Relaxed structures from a DFT study of one impact of a neutral 25 eV Ar atom on Si0.5Ge0.5(100)-(2×1), with one Cl on each dimer atom; incident along the normal, on a line that passes 0.53 Å from Cl 2.0 Å above the top and 1.22 Å from Ge at the top

They can include metastable forms, forms that only their symmetry keeps from distorting, and reference structures, such as a clean host or a free molecule. Many lattices were held, and may come from another functional. Learned potentials proposed many of the starting structures, and made any amorphous part.

A slab (16 Cl, 56 Ge, 32 H and 56 Si atoms), relaxed in r2SCAN with the first 64 atoms held:
160
Lattice="11.0667 11.0667 0 -11.0667 11.0667 0 0 0 25.2" pbc="T T F"
H -0.812 1.961 2.027
H 0.814 3.579 2.035
H -3.577 4.716 2.039
H 1.926 4.693 2.019
H -1.945 6.337 2.039
H 3.593 6.367 2
H -6.345 7.495 2.027
H -0.819 7.492 2.04
H 4.722 7.495 2.027
H -4.719 9.117 2.04
H 0.82 9.111 2.042
H 6.348 9.117 2.04
H -9.136 10.231 2.012
H -3.603 10.232 2.009
H 1.931 10.231 2.012
H 7.464 10.232 2.009
H -7.471 11.91 2.008
H -1.937 11.904 2.006
H 3.596 11.91 2.008
H 9.13 11.904 2.006
H -6.362 12.985 2.013
H -0.812 13.028 2.027
H 4.704 12.985 2.013
H 0.814 14.645 2.035
H -4.697 14.669 2.013
H 6.37 14.669 2.013
H -3.577 15.783 2.039
H 1.926 15.76 2.019
H -1.945 17.403 2.039
H 3.593 17.434 2
H -0.819 18.559 2.04
H 0.82 20.177 2.042
Si 0 2.767 2.954
Si -2.767 5.533 2.954
Ge 2.767 5.533 2.954
Si -5.533 8.3 2.954
Si 0 8.3 2.954
Si 5.533 8.3 2.954
Ge -8.3 11.067 2.954
Ge -2.767 11.067 2.954
Ge 2.767 11.067 2.954
Ge 8.3 11.067 2.954
Ge -5.533 13.833 2.954
Si 0 13.833 2.954
Ge 5.533 13.833 2.954
Si -2.767 16.6 2.954
Ge 2.767 16.6 2.954
Si 0 19.367 2.954
Si 1.383 1.383 4.337
Ge -1.383 4.15 4.337
Si 4.15 4.15 4.337
Si -4.15 6.917 4.337
Si 1.383 6.917 4.337
Si 6.917 6.917 4.337
Ge -6.917 9.683 4.337
Ge -1.383 9.683 4.337
Ge 4.15 9.683 4.337
Ge 9.683 9.683 4.337
Ge -4.15 12.45 4.337
Si 1.383 12.45 4.337
Ge 6.917 12.45 4.337
Ge -1.383 15.217 4.337
Si 4.15 15.217 4.337
Si 1.383 17.983 4.337
Si 2.725 2.804 5.666
Ge -5.529 5.532 5.717
Si 0.047 5.515 5.696
Si -2.808 8.3 5.681
Ge 2.753 8.283 5.736
Si 8.259 8.3 5.681
Si -5.521 11.049 5.709
Si 5.546 11.049 5.709
Si 2.725 13.87 5.666
Ge -5.529 16.599 5.717
Si 0.047 16.582 5.696
Ge 2.753 19.349 5.736
Ge 0.003 0.042 5.757
Ge -2.738 2.744 5.781
Ge 0.003 11.109 5.757
Ge -2.738 13.811 5.781
Ge -1.406 6.897 6.986
Ge -6.953 12.45 6.984
Ge 4.114 12.449 6.984
Ge -1.406 17.964 6.986
Si 1.365 4.126 7.12
Si -4.129 4.163 7.062
Si -9.667 9.702 7.059
Si 1.399 9.702 7.059
Si -4.129 15.23 7.062
Si 1.365 15.192 7.12
Si -1.352 1.401 7.217
Ge -6.904 6.922 7.21
Ge 4.162 6.922 7.21
Ge -4.161 9.667 7.155
Ge 6.905 9.667 7.155
Si -1.352 12.467 7.217
Si -2.787 5.54 8.373
Ge -0.012 8.32 8.363
Si -8.298 11.056 8.374
Si 2.768 11.056 8.374
Ge -5.529 13.84 8.364
Ge 5.537 13.84 8.364
Si -2.787 16.607 8.373
Ge -0.012 19.387 8.363
Si 0.033 2.764 8.564
Ge 2.729 5.492 8.588
Si -5.53 8.306 8.631
Si 5.537 8.306 8.631
Ge -2.73 11.06 8.615
Ge 8.337 11.06 8.615
Si 0.033 13.831 8.564
Ge 2.729 16.559 8.588
Si -4.097 6.846 9.846
Si -6.964 9.768 9.847
Si 4.103 9.768 9.847
Si -9.633 12.361 9.823
Si 1.434 12.361 9.823
Si -4.097 17.913 9.846
Ge -1.415 4.228 9.861
Ge 1.294 6.964 9.919
Si -1.293 9.629 9.894
Ge -4.235 12.482 9.928
Ge 6.832 12.482 9.928
Ge -6.847 15.165 9.934
Ge 4.22 15.165 9.934
Ge -1.415 15.295 9.861
Ge 1.294 18.031 9.92
Si -1.293 20.696 9.894
Ge -3.308 3.323 11.129
Si -5.031 5.095 11.118
Si -0.515 6.034 11.142
Ge -2.253 7.781 11.083
Ge -8.82 8.879 11.086
Ge 2.247 8.879 11.086
Si -10.588 10.609 11.073
Si 0.478 10.609 11.073
Si -6.05 11.511 11.122
Si 5.017 11.511 11.122
Ge -7.796 13.249 11.104
Ge 3.271 13.249 11.104
Ge -3.308 14.39 11.129
Si -5.031 16.162 11.118
Si -0.515 17.101 11.142
Ge -2.253 18.848 11.083
Cl -0.017 0.068 12.993
Cl -5.511 5.623 13.038
Cl 5.556 5.623 13.038
Cl -5.57 11.002 13.047
Cl 5.496 11.002 13.047
Cl -0.017 11.134 12.993
Cl -0.053 5.539 13.075
Cl -2.806 8.315 13.112
Cl 8.261 8.315 13.112
Cl -8.314 8.396 13.141
Cl 2.753 8.396 13.141
Cl -8.348 13.751 13.142
Cl 2.718 13.751 13.142
Cl -0.053 16.606 13.075
Cl -2.797 2.845 13.18
Cl -2.797 13.912 13.18

A slab after an impact (16 Cl, 56 Ge, 32 H and 56 Si atoms), relaxed in r2SCAN with the first 64 atoms held:
160
Lattice="11.0667 11.0667 0 -11.0667 11.0667 0 0 0 25.2" pbc="T T F"
H -0.812 1.961 2.027
H 0.814 3.579 2.035
H -3.577 4.716 2.039
H 1.926 4.693 2.019
H -1.945 6.337 2.039
H 3.593 6.367 2
H -6.345 7.495 2.027
H -0.819 7.492 2.04
H 4.722 7.495 2.027
H -4.719 9.117 2.04
H 0.82 9.111 2.042
H 6.348 9.117 2.04
H -9.136 10.231 2.012
H -3.603 10.232 2.009
H 1.931 10.231 2.012
H 7.464 10.232 2.009
H -7.471 11.91 2.008
H -1.937 11.904 2.006
H 3.596 11.91 2.008
H 9.13 11.904 2.006
H -6.362 12.985 2.013
H -0.812 13.028 2.027
H 4.704 12.985 2.013
H 0.814 14.645 2.035
H -4.697 14.669 2.013
H 6.37 14.669 2.013
H -3.577 15.783 2.039
H 1.926 15.76 2.019
H -1.945 17.403 2.039
H 3.593 17.434 2
H -0.819 18.559 2.04
H 0.82 20.177 2.042
Si 0 2.767 2.954
Si -2.767 5.533 2.954
Ge 2.767 5.533 2.954
Si -5.533 8.3 2.954
Si 0 8.3 2.954
Si 5.533 8.3 2.954
Ge -8.3 11.067 2.954
Ge -2.767 11.067 2.954
Ge 2.767 11.067 2.954
Ge 8.3 11.067 2.954
Ge -5.533 13.833 2.954
Si 0 13.833 2.954
Ge 5.533 13.833 2.954
Si -2.767 16.6 2.954
Ge 2.767 16.6 2.954
Si 0 19.367 2.954
Si 1.383 1.383 4.337
Ge -1.383 4.15 4.337
Si 4.15 4.15 4.337
Si -4.15 6.917 4.337
Si 1.383 6.917 4.337
Si 6.917 6.917 4.337
Ge -6.917 9.683 4.337
Ge -1.383 9.683 4.337
Ge 4.15 9.683 4.337
Ge 9.683 9.683 4.337
Ge -4.15 12.45 4.337
Si 1.383 12.45 4.337
Ge 6.917 12.45 4.337
Ge -1.383 15.217 4.337
Si 4.15 15.217 4.337
Si 1.383 17.983 4.337
Si 2.67 2.794 5.711
Ge -5.536 5.536 5.718
Si 0.039 5.515 5.691
Si -2.817 8.3 5.673
Ge 2.742 8.294 5.732
Si 8.261 8.289 5.7
Si -5.545 11 5.747
Si 5.548 11.053 5.701
Si 2.728 13.878 5.651
Si 0.04 16.593 5.702
Ge 2.754 19.345 5.743
Ge -0.003 0.044 5.764
Ge -2.74 2.744 5.782
Ge 5.529 5.621 5.773
Ge -0.012 11.126 5.76
Ge -2.661 13.826 5.843
Ge -5.533 13.88 6.06
Ge -1.407 6.902 6.974
Si 1.388 9.712 7.049
Ge 4.115 12.453 6.964
Ge -1.438 17.927 7.04
Si -4.134 4.165 7.056
Si 1.361 15.186 7.085
Si 1.365 20.738 7.065
Si -1.365 1.396 7.226
Si 1.328 4.144 7.153
Ge -6.913 6.915 7.223
Ge -4.144 9.656 7.172
Ge 6.899 9.676 7.152
Ge -7.074 12.333 7.151
Si -4.017 15.349 7.213
Ge 4.117 6.968 7.264
Si -1.32 12.452 7.289
Si -2.792 5.547 8.36
Ge -0.018 8.325 8.353
Si 2.766 11.066 8.352
Ge 5.532 13.839 8.352
Ge -0.026 19.359 8.393
Si -8.419 10.934 8.52
Si 0.009 2.758 8.586
Ge 2.692 5.509 8.629
Si -5.548 8.308 8.631
Ge 8.335 11.049 8.632
Ge -2.827 11.12 8.644
Si 0.007 13.946 8.564
Si -2.639 16.589 8.622
Ge 2.699 16.555 8.579
Si 5.536 8.339 8.651
Ge -5.391 13.82 8.712
Si 1.416 12.423 9.723
Si -4.106 6.85 9.83
Si -1.352 9.651 9.81
Ge -1.434 4.241 9.863
Si -6.973 9.728 9.919
Si 4.066 9.786 9.864
Si -9.677 12.37 9.893
Ge 6.823 12.486 9.923
Ge 4.202 15.165 9.908
Si -4.093 17.966 9.877
Si -1.304 20.676 9.919
Ge 1.276 7.015 9.965
Ge -6.91 15.209 10.021
Ge 1.255 17.988 9.957
Ge -1.571 15.011 10.127
Ge -3.947 12.62 10.286
Si 0.371 10.728 10.949
Ge -3.329 3.333 11.124
Si -5.054 5.102 11.093
Si -0.546 6.059 11.144
Ge -2.271 7.816 11.057
Ge 2.131 9.016 11.103
Si -5.981 11.52 11.086
Si 4.999 11.528 11.111
Ge -7.792 13.216 11.148
Ge 3.243 13.248 11.073
Si -0.572 16.985 11.114
Ge -2.23 18.825 11.143
Ge 2.22 19.902 11.143
Si 0.454 21.656 11.116
Si -5.41 16.601 11.262
Cl 4.516 6.733 12.468
Cl -4.22 15.472 12.496
Cl -0.222 11.375 12.808
Cl -5.539 5.646 13.008
Cl 5.482 11.001 13.029
Cl 10.998 11.104 13.03
Cl -0.091 5.567 13.08
Cl -2.818 8.365 13.081
Cl -5.656 10.974 13.051
Cl 2.687 13.746 13.108
Cl -0.062 16.641 13.084
Cl -2.818 2.86 13.176
Cl 8.246 8.275 13.166
Cl -8.362 8.383 13.204
Cl -8.343 13.727 13.185
Cl 2.319 8.864 13.269
